Relaxed structures from a DFT study of interstitial Ta in InAl7N8 (Cm)

They can include metastable forms and reference structures, such as a clean host or a free molecule. Learned potentials proposed many of the starting structures, and made any amorphous part.

A periodic cell (Al28In4N32Ta, charge +3), relaxed in r2SCAN:
65
Lattice="-5.0701 6.3149 5.4776 5.0701 6.3149 -5.4776 -5.1002 6.3149 -5.4806" pbc="T T T"
Al -0.166 11.202 -8.071
N -0.639 9.457 -7.495
Al -2.575 9.457 -7.295
Al -2.527 12.67 -7.282
N -0.614 12.72 -7.217
N 1.965 6.331 -5.469
N -3.133 9.457 -5.468
In 0.037 9.457 -5.478
N 2.136 9.457 -5.479
In -5.06 12.632 -5.483
N -2.953 12.611 -5.471
Al 0.055 6.323 -5.428
Al -5.09 9.457 -5.436
N -2.731 15.771 -5.373
Al -2.525 7.891 -4.559
Al -2.525 11.022 -4.559
N -0.65 7.761 -4.502
Al 2.57 7.9 -4.521
N -5.732 7.976 -4.483
N -5.732 10.939 -4.484
N -0.65 11.152 -4.501
Al -2.269 14.002 -4.507
N -5.789 14.29 -4.39
N -5.79 17.255 -4.391
Ta -4.163 15.773 -4.103
N -3.214 4.698 -2.777
Al -5.093 7.905 -2.753
N -3.206 7.855 -2.767
Al -0.021 7.867 -2.753
Al -5.093 11.008 -2.754
Al -0.022 11.047 -2.753
N -3.205 11.059 -2.767
N -3.215 14.216 -2.777
Al 0.058 4.742 -2.656
N 1.961 4.755 -2.663
N 1.899 7.888 -2.703
Al -5.236 14.027 -2.593
N -0.706 6.305 -1.957
N -5.733 9.457 -1.978
Al -2.629 9.457 -2.017
N -0.731 9.457 -1.985
N -0.706 12.609 -1.957
Al -7.62 9.457 -1.855
Al -2.444 3.142 -1.792
N -0.546 3.142 -1.813
Al -2.586 6.321 -1.835
Al -7.598 12.558 -1.805
Al -2.586 12.594 -1.834
N -5.684 12.507 -1.74
Al -0.931 9.457 -0.168
Al -5.015 6.275 0.05
N -3.105 6.268 0.008
In -5.046 9.457 -0.028
N -2.836 9.457 -0.032
In -10.13 12.597 -0.004
N -8.024 12.617 0.007
Al -2.5 4.7 0.956
N -5.522 7.746 1.049
Al -2.608 7.799 1.006
Al -2.608 11.115 1.006
Al -7.339 11.226 0.971
N -5.522 11.167 1.049
N -3.171 4.711 2.775
N -3.109 7.844 2.815
Al -5.012 7.858 2.821

A periodic cell (Al28In4N32Ta, charge +3, atomic moments summing to 1.4 μB), relaxed in r2SCAN:
65
Lattice="-5.0701 6.3149 5.4776 5.0701 6.3149 -5.4776 -5.1002 6.3149 -5.4806" pbc="T T T"
Al -0.197 11.219 -8.07
N -0.649 9.472 -7.488
Al -2.591 9.472 -7.285
Al -2.533 12.692 -7.274
N -0.615 12.738 -7.221
N -2.952 6.316 -5.465
N 1.964 6.356 -5.469
N -3.119 9.472 -5.451
In 0.047 9.473 -5.471
N 2.142 9.473 -5.455
In -5.054 12.643 -5.487
N -2.953 12.629 -5.465
Al 0.05 6.335 -5.422
Al -5.07 9.472 -5.422
N -2.748 15.787 -5.389
Al -2.515 7.894 -4.551
Al -2.515 11.051 -4.551
Al -2.298 14.081 -4.56
N -0.641 7.782 -4.496
Al 2.578 7.914 -4.507
N -5.722 7.989 -4.475
N -5.722 10.956 -4.475
N -0.642 11.163 -4.496
N -5.799 14.315 -4.425
N -5.799 17.259 -4.424
Ta -4.199 15.786 -3.929
N -3.18 4.706 -2.754
N -3.191 7.872 -2.759
N -3.191 11.073 -2.759
N -3.179 14.239 -2.754
Al 0.057 4.757 -2.664
N 1.968 4.773 -2.662
Al -5.081 7.924 -2.747
Al -0.008 7.88 -2.748
N 1.907 7.903 -2.7
Al -5.081 11.021 -2.747
Al -0.007 11.064 -2.748
Al -5.265 14.041 -2.593
N -0.691 6.321 -1.957
N -5.724 9.472 -1.981
Al -2.615 9.473 -2.004
N -0.691 12.624 -1.956
N -0.694 9.472 -1.947
N -0.52 3.157 -1.798
Al -2.568 6.331 -1.834
Al -7.617 9.472 -1.827
Al -7.602 12.567 -1.796
Al -2.567 12.613 -1.833
Al -2.398 3.158 -1.74
N -5.684 12.522 -1.744
Al -0.936 9.472 -0.148
N -3.107 6.274 0.008
In -5.054 9.472 -0.026
N -2.839 9.472 -0.022
In -10.123 12.616 -0.008
Al -5.021 6.294 0.056
Al -7.368 11.178 0.917
Al -2.492 4.716 0.971
N -5.535 7.763 1.048
Al -2.626 7.808 1
Al -2.626 11.137 1
N -5.535 11.182 1.048
N -3.163 4.727 2.778
Al -5.012 7.873 2.814
N -3.102 7.856 2.816

A periodic cell (Al28In4N32Ta, charge +1, atomic moments summing to 1.2 μB), relaxed in r2SCAN:
65
Lattice="-5.0701 6.3149 5.4776 5.0701 6.3149 -5.4776 -5.1002 6.3149 -5.4806" pbc="T T T"
Al -0.076 11.061 -8.274
N -0.783 9.598 -7.404
Al -2.676 15.818 -7.363
Al -2.613 9.583 -7.256
Al -2.574 12.646 -7.343
N -0.616 12.652 -7.339
N -3.22 12.522 -5.596
N -3.408 16.012 -5.621
N -3.04 6.34 -5.465
In -0.019 9.512 -5.492
N 2.076 9.483 -5.474
Al -0.08 6.312 -5.448
N 1.856 6.324 -5.436
N -3.22 9.476 -5.445
Al -2.593 7.914 -4.551
Al -2.725 11.042 -4.565
N -0.715 7.824 -4.518
Al 2.487 7.898 -4.545
N -5.809 8.005 -4.508
N -0.741 11.319 -4.51
Ta -3.182 14.299 -4.538
N -5.817 14.354 -4.475
N -5.873 17.311 -4.502
N -5.762 10.917 -4.433
Al -1.216 13.055 -3.893
N -3.238 4.707 -2.782
Al -0.04 4.771 -2.772
Al -5.153 7.933 -2.768
N -3.246 7.92 -2.757
Al -0.053 7.909 -2.781
N 1.85 4.768 -2.746
N 1.852 7.906 -2.742
Al -5.148 11.037 -2.696
Al -0.023 11.045 -2.728
N -3.243 11.069 -2.727
Al -5.376 14.26 -2.64
N -3.492 14.279 -2.481
N -0.736 6.342 -2.092
N -0.76 12.727 -2.063
Al -2.582 6.305 -1.988
N -5.862 9.467 -1.971
Al -2.546 3.163 -1.852
Al -2.611 9.486 -1.855
N -0.693 9.501 -1.909
N -0.59 3.195 -1.806
Al -7.599 12.601 -1.783
N -5.73 12.591 -1.79
Al -2.774 12.68 -1.795
Al -4.78 6.225 -0.223
N -2.933 6.186 -0.137
In -0.264 6.29 -0.082
In -5.284 9.359 0.031
N -3.036 9.497 -0.044
Al -0.273 9.55 -0.049
In -0.039 12.637 -0.028
Al -0.055 3.169 0.052
Al -2.507 4.691 0.94
Al -2.769 7.888 0.945
Al -2.642 11.045 0.922
Al -7.669 11.064 0.909
N -5.791 11.145 0.975
N -4.772 7.609 1.072
N -3.219 4.795 2.703
N -2.966 7.927 2.924
Al -4.798 8.029 2.93

A periodic cell (Al28In4N32Ta, charge -1, atomic moments summing to 1.1 μB), relaxed in r2SCAN:
65
Lattice="-5.0701 6.3149 5.4776 5.0701 6.3149 -5.4776 -5.1002 6.3149 -5.4806" pbc="T T T"
Al -0.072 11.06 -8.286
N -0.781 9.609 -7.405
Al -2.561 12.654 -7.393
N -0.6 12.65 -7.353
Al -2.691 15.824 -7.366
Al -2.611 9.615 -7.239
N -3.178 12.517 -5.693
N -3.492 16.069 -5.667
Al -0.059 6.301 -5.464
N 1.87 6.325 -5.474
N -3.026 6.351 -5.453
In 0.007 9.514 -5.503
N 2.109 9.499 -5.474
Al -5.127 9.501 -5.418
N -3.202 9.507 -5.421
Al -2.581 7.932 -4.553
Al 2.501 7.898 -4.578
N -0.7 7.823 -4.533
N -5.791 8.009 -4.509
Al -2.738 11.128 -4.532
N -0.728 11.293 -4.507
Ta -3.151 14.309 -4.507
N -5.871 14.372 -4.469
N -5.907 17.301 -4.497
N -5.742 10.937 -4.431
Al -1.2 13.037 -3.872
N -3.231 4.721 -2.795
Al -0.026 4.78 -2.789
N 1.856 4.772 -2.779
Al -5.148 7.948 -2.756
N -3.244 7.905 -2.767
Al -0.054 7.911 -2.789
N 1.852 7.916 -2.783
Al -5.151 11.023 -2.673
N -3.271 11.007 -2.692
Al -0.02 11.037 -2.713
Al -5.353 14.266 -2.657
N -3.492 14.362 -2.429
N -0.716 6.346 -2.08
Al -2.562 6.305 -1.999
N -5.876 9.467 -1.965
N -0.744 12.712 -2.026
Al -2.516 3.194 -1.857
N -0.725 9.484 -1.922
Al -2.791 12.694 -1.893
N -0.561 3.21 -1.794
Al -2.656 9.46 -1.818
Al -7.598 12.613 -1.774
N -5.73 12.6 -1.797
Al -4.764 6.203 -0.215
N -2.912 6.17 -0.167
In -0.193 6.331 -0.06
Al -0.277 9.543 -0.055
N -3.124 9.463 -0.036
In -0.031 12.613 -0.015
In -5.641 9.171 0.157
Al -2.484 4.708 0.934
Al -7.659 11.049 0.891
Al -2.686 11.01 0.877
Al -2.784 7.895 0.951
N -5.771 11.158 0.962
N -4.678 7.498 1.142
N -3.21 4.812 2.69
Al -4.786 8.01 2.955
N -2.952 7.953 2.974

A periodic cell (Al28In4N32Ta, charge -3), relaxed in r2SCAN:
65
Lattice="-5.0701 6.3149 5.4776 5.0701 6.3149 -5.4776 -5.1002 6.3149 -5.4806" pbc="T T T"
In -0.037 12.62 -10.935
Al -0.089 11.045 -8.238
Al -2.488 12.563 -7.439
N -0.879 9.615 -7.344
N -0.543 12.647 -7.331
Al -2.695 15.771 -7.27
Al -2.728 9.582 -7.216
N -2.792 11.95 -5.805
N -3.644 16.224 -5.67
Al -0.012 6.342 -5.461
N 1.896 6.35 -5.507
In 0.083 9.443 -5.514
N -2.999 6.312 -5.416
N -3.224 9.293 -5.376
Al -5.114 9.489 -5.386
N 2.19 9.521 -5.419
In -4.793 12.796 -5.383
Al -1.791 13.192 -4.745
Al -2.54 7.832 -4.489
N -0.66 7.807 -4.464
Al 2.536 7.889 -4.549
Al -2.548 10.783 -4.492
N -5.634 11.021 -4.46
N -0.637 11.161 -4.473
N -5.769 8.013 -4.44
N -5.969 14.435 -4.389
N -5.955 17.356 -4.431
Ta -3.29 14.905 -4.209
N 1.829 4.736 -2.824
N -3.236 4.804 -2.66
Al -0.012 4.801 -2.705
Al -5.106 7.943 -2.699
N -3.19 7.892 -2.7
Al -0.023 7.899 -2.709
N 1.884 7.874 -2.748
N -3.226 11.024 -2.717
Al -5.123 11.055 -2.684
Al -0.02 11.092 -2.715
Al -5.478 14.288 -2.599
N -3.619 14.392 -2.246
N -5.848 9.496 -1.954
Al -2.666 12.755 -2.001
N -0.622 6.357 -1.886
N -0.728 9.496 -1.903
N -0.743 12.646 -1.933
Al -2.456 3.232 -1.807
N -0.53 3.195 -1.76
Al -2.475 6.342 -1.83
Al -2.64 9.481 -1.806
Al -7.664 12.611 -1.769
N -5.776 12.605 -1.773
Al -4.731 6.078 -0.14
N -2.909 6.194 -0.045
N -3.119 9.483 -0.032
Al -0.435 9.583 -0.017
In -5.636 9.309 0.176
Al -2.716 11.048 0.874
Al -2.381 4.744 0.988
N -4.962 7.481 0.969
Al -2.836 7.891 0.969
Al -7.595 11.098 1.018
N -5.711 11.267 1.04
N -3.18 4.775 2.725
Al -5.088 7.876 2.776
N -3.15 7.907 2.912

A periodic cell (Al28In4N32Ta, charge -3, atomic moments summing to 1.2 μB), relaxed in r2SCAN:
65
Lattice="-5.0701 6.3149 5.4776 5.0701 6.3149 -5.4776 -5.1002 6.3149 -5.4806" pbc="T T T"
In -0.033 12.599 -10.926
Al -0.089 11.031 -8.25
Al -2.494 12.585 -7.405
N -0.869 9.605 -7.347
N -0.546 12.642 -7.341
Al -2.697 15.826 -7.312
Al -2.71 9.553 -7.241
N -2.834 12.122 -5.723
N -3.566 16.276 -5.708
Al -0.02 6.331 -5.455
N 1.893 6.33 -5.472
In 0.072 9.465 -5.507
N -3 6.357 -5.415
N -3.227 9.345 -5.399
Al -5.13 9.488 -5.403
N 2.175 9.536 -5.396
In -4.883 12.827 -5.394
N -0.659 7.82 -4.47
Al -2.543 7.869 -4.497
Al 2.527 7.891 -4.545
N -5.774 8.008 -4.46
Al -2.626 10.833 -4.494
N -5.639 11.016 -4.467
N -0.687 11.215 -4.477
Al -1.645 13.112 -4.549
N -5.99 14.436 -4.374
N -5.935 17.312 -4.449
Ta -3.261 14.782 -4.234
N 1.837 4.741 -2.789
N -3.239 4.772 -2.703
Al -0.022 4.787 -2.728
Al -5.116 7.946 -2.718
N -3.2 7.899 -2.71
Al -0.023 7.898 -2.709
N 1.886 7.887 -2.735
N -3.239 11.007 -2.698
Al -5.129 11.052 -2.684
Al -0.031 11.093 -2.712
Al -5.417 14.271 -2.598
N -3.596 14.396 -2.177
N -5.861 9.492 -1.975
Al -2.683 12.749 -1.967
Al -2.486 6.323 -1.885
N -0.638 6.343 -1.925
N -0.726 9.49 -1.902
N -0.744 12.643 -1.922
Al -2.483 3.215 -1.801
N -0.552 3.185 -1.775
Al -2.639 9.473 -1.785
Al -7.657 12.618 -1.763
N -5.776 12.596 -1.77
Al -4.709 6.098 -0.181
N -2.897 6.194 -0.091
N -3.162 9.474 -0.022
Al -0.312 9.549 -0.033
In -5.654 9.272 0.16
Al -2.701 11.02 0.889
Al -2.385 4.761 0.971
N -4.904 7.457 1.008
Al -2.848 7.887 0.97
Al -7.619 11.079 0.954
N -5.735 11.242 1.022
N -3.192 4.809 2.691
Al -5.051 7.873 2.816
N -3.146 7.906 2.927

A periodic cell (Al28In4N32Ta, charge +5), relaxed in r2SCAN:
65
Lattice="-5.0701 6.3149 5.4776 5.0701 6.3149 -5.4776 -5.1002 6.3149 -5.4806" pbc="T T T"
Al -0.938 11.184 -8.1
N -0.713 9.471 -7.479
Al -2.624 15.785 -7.295
Al -2.768 9.471 -7.187
N -0.683 12.729 -7.224
Al -2.597 12.823 -7.198
Al 0.036 6.365 -5.462
N 1.954 6.371 -5.478
In 0.07 9.472 -5.488
In -5.072 6.292 -5.437
N -2.973 6.292 -5.412
N -3.141 9.472 -5.381
N 2.169 9.472 -5.449
In -5.072 12.652 -5.438
N -2.974 12.652 -5.412
Al -5.06 9.471 -5.334
N -3.023 15.788 -5.291
N -0.651 7.787 -4.506
Al -2.519 7.885 -4.517
Al 2.567 7.916 -4.488
Al -2.52 11.059 -4.516
N -0.652 11.156 -4.506
Al -2.265 14.081 -4.531
N -5.739 7.978 -4.448
N -5.74 10.964 -4.449
N -5.769 14.382 -4.428
N -5.766 17.189 -4.427
Ta -4.101 15.783 -3.6
Al -0.04 7.888 -2.756
Al -0.041 11.055 -2.757
N -3.048 4.605 -2.75
Al 0.101 4.796 -2.668
N 2.104 4.81 -2.668
Al -5.106 7.902 -2.72
N -3.205 7.853 -2.73
N 1.858 7.929 -2.697
Al -5.107 11.041 -2.72
N -3.206 11.091 -2.73
N -3.047 14.337 -2.748
Al -6.012 14.073 -2.623
N -5.798 9.472 -1.955
Al -2.608 9.472 -2.01
N -0.678 6.314 -1.94
N -0.699 9.471 -1.94
N -0.679 12.627 -1.938
N -0.336 3.156 -1.778
Al -2.576 6.301 -1.83
Al -2.577 12.641 -1.829
Al -2.213 3.155 -1.659
Al -7.667 12.435 -1.721
N -5.753 12.529 -1.746
In -5.027 9.47 -0.054
Al -0.874 9.471 -0.148
Al -5.035 6.263 0.016
N -3.117 6.255 -0.003
N -2.836 9.47 -0.047
Al -2.674 7.817 0.897
Al -2.672 11.123 0.897
Al -7.332 11.178 0.945
Al -2.504 4.712 0.99
N -5.497 7.77 1.038
N -5.494 11.172 1.038
N -3.213 4.699 2.782
Al -4.971 7.83 2.809
N -2.968 7.818 2.809

A periodic cell (Al28In4N32Ta, charge -2, atomic moments summing to 0.6 μB), relaxed in r2SCAN:
65
Lattice="-5.0701 6.3149 5.4776 5.0701 6.3149 -5.4776 -5.1002 6.3149 -5.4806" pbc="T T T"
Al -0.078 11.059 -8.283
N -0.802 9.618 -7.4
Al -2.552 12.665 -7.376
N -0.594 12.653 -7.361
Al -2.682 15.814 -7.358
Al -2.626 9.619 -7.223
N -3.202 12.473 -5.702
N -3.522 16.088 -5.685
N 1.872 6.324 -5.48
In 0.033 9.52 -5.521
N 2.135 9.493 -5.5
N -3.014 6.33 -5.436
Al -5.124 9.51 -5.404
N -3.2 9.502 -5.403
Al -2.57 7.924 -4.557
Al 2.509 7.896 -4.588
N -0.689 7.83 -4.545
N -5.782 8.005 -4.51
Al -2.725 11.13 -4.531
N -0.729 11.3 -4.515
N -5.873 14.358 -4.465
Ta -3.147 14.362 -4.464
N -5.908 17.304 -4.495
N -5.744 10.944 -4.422
Al -1.215 13.086 -3.901
N -3.247 4.729 -2.783
Al -0.014 4.783 -2.791
N 1.863 4.778 -2.774
N -3.236 7.906 -2.771
Al -0.051 7.915 -2.799
N 1.854 7.919 -2.788
Al -5.141 7.951 -2.757
Al -5.15 11.028 -2.671
N -3.269 11.014 -2.693
Al -0.027 11.052 -2.728
Al -5.398 14.261 -2.643
N -3.574 14.333 -2.359
N -0.722 6.352 -2.092
Al -2.567 6.301 -1.995
N -5.864 9.473 -1.98
N -0.742 12.716 -2.023
Al -2.483 3.144 -1.949
N -0.722 9.488 -1.934
Al -2.784 12.701 -1.901
N -0.525 3.232 -1.768
Al -2.651 9.464 -1.826
Al -7.609 12.601 -1.766
N -5.751 12.584 -1.791
Al -4.776 6.223 -0.21
N -2.918 6.17 -0.169
In -0.184 6.327 -0.067
Al -0.296 9.537 -0.053
N -3.068 9.472 -0.04
Al -5.127 12.612 0.008
In -0.02 12.608 -0.013
In -5.71 9.121 0.167
Al -2.481 4.703 0.922
Al -7.641 11.009 0.917
Al -2.683 11.023 0.883
Al -2.784 7.899 0.951
N -5.745 11.149 0.956
N -4.653 7.506 1.151
N -3.216 4.804 2.683
Al -4.8 8.025 2.946
N -2.955 7.95 2.994

A periodic cell (Al28In4N32Ta, atomic moments summing to 0.6 μB), relaxed in r2SCAN:
65
Lattice="-5.0701 6.3149 5.4776 5.0701 6.3149 -5.4776 -5.1002 6.3149 -5.4806" pbc="T T T"
Al -0.076 11.066 -8.28
N -0.771 9.607 -7.402
Al -2.679 15.825 -7.365
Al -2.567 12.659 -7.343
N -0.606 12.654 -7.338
Al -2.602 9.603 -7.244
N -3.483 16.048 -5.655
N -3.22 12.54 -5.605
N -3.033 6.343 -5.461
Al -0.07 6.303 -5.458
N 1.863 6.331 -5.451
In 0.001 9.512 -5.496
N 2.098 9.48 -5.49
Al -5.142 9.494 -5.423
N -3.209 9.494 -5.434
Al -2.585 7.921 -4.555
Al 2.498 7.896 -4.555
Al -2.716 11.071 -4.554
N -0.707 7.826 -4.53
N -5.797 8.009 -4.505
N -0.734 11.303 -4.513
Ta -3.129 14.322 -4.546
N -5.837 14.364 -4.479
N -5.903 17.315 -4.494
N -5.748 10.929 -4.43
Al -1.18 13.053 -3.884
N -3.237 4.708 -2.794
Al -0.031 4.774 -2.788
Al -5.149 7.949 -2.754
N -3.244 7.917 -2.766
Al -0.058 7.914 -2.788
N 1.851 7.912 -2.755
N 1.856 4.779 -2.742
Al -5.146 11.032 -2.678
Al -0.023 11.039 -2.723
N -3.247 11.069 -2.723
Al -5.377 14.268 -2.655
N -3.49 14.287 -2.5
N -0.726 6.344 -2.097
Al -2.572 6.302 -2.006
N -5.863 9.476 -1.969
N -0.751 12.719 -2.039
Al -2.524 3.162 -1.88
N -0.719 9.496 -1.921
N -0.566 3.198 -1.801
Al -2.649 9.484 -1.83
Al -7.592 12.606 -1.78
N -5.725 12.601 -1.797
Al -2.763 12.685 -1.818
Al -4.757 6.214 -0.217
N -2.909 6.168 -0.166
In -0.259 6.309 -0.08
Al -0.303 9.556 -0.054
N -3.088 9.486 -0.039
In -0.033 12.625 -0.012
In -5.608 9.196 0.141
Al -2.492 4.692 0.929
Al -2.781 7.902 0.941
Al -7.66 11.049 0.897
Al -2.681 11.026 0.905
N -5.775 11.159 0.965
N -4.681 7.52 1.13
N -3.216 4.803 2.69
Al -4.768 8.016 2.948
N -2.935 7.945 2.958

A periodic cell (Al28In4N32Ta, charge +2, atomic moments summing to 0.7 μB), relaxed in r2SCAN:
65
Lattice="-5.0701 6.3149 5.4776 5.0701 6.3149 -5.4776 -5.1002 6.3149 -5.4806" pbc="T T T"
Al -0.153 11.214 -8.096
N -0.638 9.457 -7.508
Al -2.578 9.458 -7.302
Al -2.53 12.668 -7.285
N -0.616 12.721 -7.225
N 1.954 6.339 -5.472
N -3.124 9.457 -5.467
In 0.042 9.457 -5.494
N 2.141 9.457 -5.472
In -5.051 12.645 -5.48
N -2.946 12.611 -5.471
Al 0.044 6.326 -5.43
Al -5.082 9.457 -5.437
N -2.653 15.771 -5.386
Al -2.52 7.883 -4.556
Al -2.519 11.03 -4.556
N -0.645 7.771 -4.5
Al 2.574 7.897 -4.52
N -5.726 7.975 -4.49
N -5.726 10.939 -4.49
N -0.645 11.142 -4.5
Al -2.302 14.068 -4.549
N -5.843 14.26 -4.402
N -5.843 17.284 -4.402
Ta -4.207 15.772 -3.997
Al -5.088 7.906 -2.758
N -3.2 7.855 -2.766
Al -0.014 7.872 -2.751
Al -5.087 11.007 -2.758
Al -0.014 11.042 -2.751
N -3.199 11.058 -2.766
N -3.172 4.718 -2.749
Al 0.045 4.749 -2.66
N 1.945 4.754 -2.66
N 1.905 7.891 -2.705
N -3.172 14.196 -2.749
Al -5.224 14.015 -2.618
N -0.694 6.317 -1.951
N -5.72 9.457 -1.994
Al -2.631 9.457 -2.003
N -0.729 9.457 -1.977
N -0.695 12.597 -1.951
Al -2.431 3.142 -1.784
N -0.538 3.142 -1.809
Al -2.574 6.312 -1.839
Al -7.614 9.457 -1.816
Al -7.6 12.562 -1.807
Al -2.574 12.601 -1.839
N -5.686 12.507 -1.748
Al -0.917 9.457 -0.152
Al -5.025 6.273 0.048
N -3.116 6.26 0.005
In -5.086 9.457 -0.02
N -2.85 9.457 -0.033
In -10.121 12.583 -0.003
N -8.015 12.617 0.006
Al -7.372 11.16 0.928
Al -2.496 4.702 0.958
Al -2.629 7.796 1
Al -2.628 11.119 1
N -5.532 7.731 1.052
N -5.532 11.182 1.051
N -3.165 4.709 2.773
N -3.125 7.846 2.817
Al -5.025 7.85 2.818

A periodic cell (Al28In4N32Ta, charge +2, atomic moments summing to 2 μB), relaxed in r2SCAN:
65
Lattice="-5.0701 6.3149 5.4776 5.0701 6.3149 -5.4776 -5.1002 6.3149 -5.4806" pbc="T T T"
Al -0.16 11.208 -8.078
N -0.655 9.457 -7.5
Al -2.589 9.457 -7.295
Al -2.534 12.674 -7.283
N -0.619 12.723 -7.228
N 1.955 6.339 -5.475
N -3.125 9.457 -5.46
In 0.048 9.457 -5.491
N 2.146 9.457 -5.471
N -2.941 12.62 -5.468
In -5.046 12.657 -5.478
Al 0.045 6.326 -5.428
Al -5.077 9.457 -5.433
N -2.615 15.772 -5.408
Al -2.517 7.878 -4.557
Al -2.517 11.036 -4.557
Al -2.296 14.094 -4.558
N -0.644 7.773 -4.501
Al 2.577 7.895 -4.521
N -5.722 7.969 -4.495
N -5.723 10.945 -4.495
N -0.644 11.141 -4.501
N -5.851 14.277 -4.41
N -5.851 17.266 -4.41
Ta -4.246 15.772 -3.977
N -3.196 7.848 -2.768
Al -5.084 7.904 -2.763
Al -0.012 7.872 -2.752
Al -5.083 11.01 -2.764
Al -0.012 11.042 -2.752
N -3.196 11.066 -2.768
N -3.166 4.703 -2.748
Al 0.046 4.752 -2.656
N 1.945 4.757 -2.655
N 1.906 7.891 -2.712
N -3.165 14.211 -2.748
Al -5.231 14.021 -2.6
N -5.711 9.457 -2.012
Al -2.641 9.457 -2.009
N -0.728 9.457 -1.973
N -0.69 6.32 -1.948
N -0.69 12.594 -1.948
Al -2.414 3.142 -1.776
N -0.529 3.142 -1.805
Al -2.568 6.306 -1.84
Al -7.611 9.457 -1.821
Al -7.604 12.556 -1.805
Al -2.568 12.608 -1.84
N -5.689 12.505 -1.75
Al -0.946 9.457 -0.16
Al -5.025 6.273 0.049
N -3.115 6.26 0.002
In -5.113 9.457 -0.027
N -2.865 9.457 -0.038
In -10.115 12.571 0
N -8.011 12.609 0.01
Al -7.366 11.135 0.92
Al -2.493 4.704 0.957
Al -2.646 7.799 1.001
Al -2.645 11.115 1.001
N -5.522 7.728 1.056
N -5.521 11.185 1.056
N -3.164 4.709 2.766
Al -5.024 7.847 2.822
N -3.125 7.843 2.823

A periodic cell (Al28In4N32Ta, charge +4, atomic moments summing to 0.7 μB), relaxed in r2SCAN:
65
Lattice="-5.0701 6.3149 5.4776 5.0701 6.3149 -5.4776 -5.1002 6.3149 -5.4806" pbc="T T T"
Al -0.217 11.195 -8.053
N -0.652 9.457 -7.488
Al -2.553 15.772 -7.35
Al -2.59 9.457 -7.281
Al -2.533 12.679 -7.28
N -0.616 12.725 -7.22
N 1.969 6.334 -5.473
N -3.131 9.457 -5.458
In 0.04 9.456 -5.466
N 2.135 9.457 -5.469
In -5.062 12.618 -5.494
N -2.961 12.61 -5.473
Al 0.057 6.321 -5.428
Al -5.081 9.457 -5.427
N -2.807 15.771 -5.383
Al -2.523 7.888 -4.561
Al -2.523 11.026 -4.561
N -0.649 7.759 -4.502
Al 2.573 7.899 -4.517
N -5.73 7.974 -4.478
N -5.73 10.941 -4.478
N -0.65 11.154 -4.502
Al -2.263 13.995 -4.527
N -5.756 14.332 -4.418
N -5.757 17.211 -4.417
Ta -4.157 15.772 -4.039
N -3.228 4.663 -2.794
Al -5.088 7.907 -2.752
N -3.198 7.855 -2.766
Al -0.014 7.861 -2.757
Al -5.088 11.006 -2.753
N -3.197 11.06 -2.766
Al -0.015 11.053 -2.757
N -3.227 14.251 -2.794
Al 0.066 4.739 -2.661
N 1.979 4.757 -2.667
N 1.901 7.886 -2.706
Al -5.286 14.033 -2.575
N -0.706 6.299 -1.966
N -5.738 9.457 -1.976
Al -2.617 9.457 -2.022
N -0.698 9.457 -1.959
N -0.706 12.616 -1.965
Al -2.407 3.143 -1.753
N -0.528 3.142 -1.808
Al -2.582 6.324 -1.832
Al -7.603 12.55 -1.801
Al -2.582 12.59 -1.832
N -5.685 12.503 -1.743
Al -0.963 9.457 -0.17
N -3.101 6.266 0.005
In -5.037 9.457 -0.036
N -2.839 9.457 -0.025
In -10.133 12.611 -0.014
N -8.031 12.618 0.006
Al -5.013 6.277 0.05
Al -2.497 4.7 0.961
N -5.523 7.755 1.045
Al -2.623 7.796 1.001
Al -2.623 11.118 1.001
Al -7.334 11.233 0.952
N -5.524 11.159 1.044
N -3.169 4.714 2.772
N -3.092 7.842 2.811
Al -5.004 7.861 2.817

A periodic cell (Al28In4N32Ta, charge +5), relaxed in r2SCAN:
65
Lattice="-5.0701 6.3149 5.4776 5.0701 6.3149 -5.4776 -5.1002 6.3149 -5.4806" pbc="T T T"
Al -0.051 11.067 -8.234
N -0.73 9.5 -7.458
Al 2.444 9.487 -7.522
Al -2.621 9.45 -7.344
Al -2.621 12.436 -7.223
N -0.704 12.547 -7.247
Al -2.682 15.907 -7.249
In 0.036 9.54 -5.553
N -2.95 6.329 -5.483
N 2.228 9.5 -5.536
N -3.024 12.619 -5.446
Al -5.082 15.805 -5.4
N -3.15 15.803 -5.444
N -3.004 9.428 -5.348
Al -2.186 7.72 -4.594
Al 2.332 7.841 -4.597
Al -2.546 14.215 -4.565
N -0.362 7.798 -4.472
N -5.756 8.082 -4.454
Al -2.37 11.183 -4.549
N -0.549 11.187 -4.459
N -5.761 14.323 -4.482
N -5.747 17.298 -4.487
N -5.748 10.894 -4.441
Ta -4.133 9.258 -3.765
Al -0.046 4.746 -2.785
N -3.22 4.786 -2.769
N -3.022 7.98 -2.812
N -3.275 10.925 -2.789
N -3.228 14.192 -2.771
Al -5.122 14.266 -2.756
N 1.851 4.694 -2.726
Al 0.089 7.875 -2.673
N 2.102 7.857 -2.683
Al 0.036 11.107 -2.705
Al -6.084 7.787 -2.615
Al -5.31 11.239 -2.638
N -0.713 3.163 -1.97
N -0.686 6.326 -1.986
N -5.772 9.509 -2.04
N -0.735 12.638 -1.97
Al -2.58 6.309 -1.843
N -0.449 9.485 -1.811
Al -7.622 12.712 -1.822
N -5.706 12.749 -1.774
Al -2.599 12.667 -1.844
Al -2.307 9.482 -1.697
Al -0.932 3.208 -0.185
In -0.018 6.319 -0.003
Al -5.065 6.355 0.007
N -3.13 6.353 -0.015
In -5.038 9.466 -0.025
N -2.943 9.476 0.006
In -10.127 12.649 -0.023
Al -5.022 12.588 0.006
N -3.119 12.581 -0.025
Al -7.603 11.061 0.921
N -5.732 11.171 0.947
Al -2.613 4.835 0.979
N -5.747 7.789 0.952
Al -2.528 7.916 0.96
Al -2.511 11.033 0.957
Al -5.117 7.882 2.699
N -3.134 4.815 2.773
N -3.208 7.896 2.759
